Relaxed structures: Mo(110) on W2C(101) (ζ-Fe2N structure)

The metal film is strained to fit the substrate, and the learned potential PET-MAD placed it. DFT then relaxed the substrate's upper half and the film's two nearest planes, with the rest of the film rigid.

The substrate's slab alone (24 C and 48 W atoms), relaxed in r2SCAN+rVV10:
72
Lattice="0 6.0644 0 -14.0252 0 0 0 0 28.8245" pbc="T T F"
C -11.891 3.778 5.5
C -4.879 3.778 5.5
C -8.389 2.243 5.685
C -1.377 2.243 5.685
W -13.385 2.267 5.741
W -6.372 2.267 5.741
C -8.369 5.298 5.712
C -1.356 5.298 5.712
W -13.352 5.299 5.763
W -6.339 5.299 5.763
W -10.374 2.391 6.168
W -3.362 2.391 6.168
W -10.357 5.159 6.175
W -3.344 5.159 6.175
W -8.21 0.743 7.227
W -1.197 0.743 7.227
W -8.213 3.766 7.194
W -1.201 3.766 7.194
C -10.305 0.749 7.456
C -3.292 0.749 7.456
W -12.389 0.762 7.699
W -5.376 0.762 7.699
W -12.371 3.75 7.8
W -5.358 3.75 7.8
W -10.127 2.262 8.934
W -3.115 2.262 8.934
W -10.125 5.309 8.939
W -3.112 5.309 8.939
C -8.67 3.768 9.223
C -1.658 3.768 9.223
C -12.187 5.33 9.216
C -5.175 5.33 9.216
W -7.198 2.287 9.523
W -0.185 2.287 9.523
W -7.24 5.319 9.477
W -0.227 5.319 9.477
W -11.998 0.725 10.721
W -4.985 0.725 10.721
W -12.057 3.762 10.669
W -5.045 3.762 10.669
C -7.085 0.752 10.94
C -0.072 0.752 10.94
C -10.606 2.277 11.042
C -3.594 2.277 11.042
W -9.167 0.751 11.243
W -2.155 0.751 11.243
W -9.177 3.802 11.261
W -2.165 3.802 11.261
W -14.02 2.272 12.439
W -7.007 2.272 12.439
W -13.95 5.372 12.475
W -6.937 5.372 12.475
C -12.547 3.796 12.693
C -5.534 3.796 12.693
C -9.011 5.338 12.739
C -1.998 5.338 12.739
W -11.081 5.345 12.958
W -4.069 5.345 12.958
W -11.049 2.352 13.104
W -4.036 2.352 13.104
W -8.779 3.611 13.938
W -1.766 3.611 13.938
W -8.951 0.864 14.107
W -1.939 0.864 14.107
W -12.965 0.707 14.482
C -10.934 0.705 14.535
W -5.953 0.707 14.482
C -3.921 0.705 14.535
W -13.195 3.788 14.582
W -6.182 3.788 14.582
C -7.448 2.168 14.834
C -0.436 2.168 14.834

The strained film alone (48 Mo atoms), relaxed in r2SCAN+rVV10:
48
Lattice="0 6.0644 0 -14.0252 0 0 0 0 28.8245" pbc="T T F"
Mo -11.92 0.248 17.219
Mo -7.245 0.248 17.219
Mo -2.569 0.248 17.219
Mo -9.582 1.764 17.219
Mo -4.907 1.764 17.219
Mo -0.232 1.764 17.219
Mo -11.92 3.28 17.219
Mo -7.245 3.28 17.219
Mo -2.569 3.28 17.219
Mo -9.582 4.796 17.219
Mo -4.907 4.796 17.219
Mo -0.232 4.796 17.219
Mo -9.582 0.248 19.316
Mo -4.907 0.248 19.316
Mo -0.232 0.248 19.316
Mo -11.92 1.764 19.316
Mo -7.245 1.764 19.316
Mo -2.57 1.764 19.316
Mo -9.582 3.28 19.316
Mo -4.907 3.28 19.316
Mo -0.232 3.28 19.316
Mo -11.92 4.797 19.316
Mo -7.245 4.797 19.316
Mo -2.57 4.797 19.316
Mo -11.919 0.248 21.532
Mo -7.244 0.248 21.532
Mo -2.569 0.248 21.532
Mo -9.582 1.765 21.532
Mo -4.907 1.765 21.532
Mo -0.232 1.765 21.532
Mo -11.919 3.281 21.532
Mo -7.244 3.281 21.532
Mo -2.569 3.281 21.532
Mo -9.582 4.797 21.532
Mo -4.907 4.797 21.532
Mo -0.232 4.797 21.532
Mo -9.582 0.248 23.755
Mo -4.907 0.248 23.755
Mo -0.232 0.248 23.755
Mo -11.919 1.765 23.755
Mo -7.244 1.765 23.755
Mo -2.569 1.765 23.755
Mo -9.582 3.281 23.755
Mo -4.907 3.281 23.755
Mo -0.232 3.281 23.755
Mo -11.919 4.797 23.755
Mo -7.244 4.797 23.755
Mo -2.569 4.797 23.755
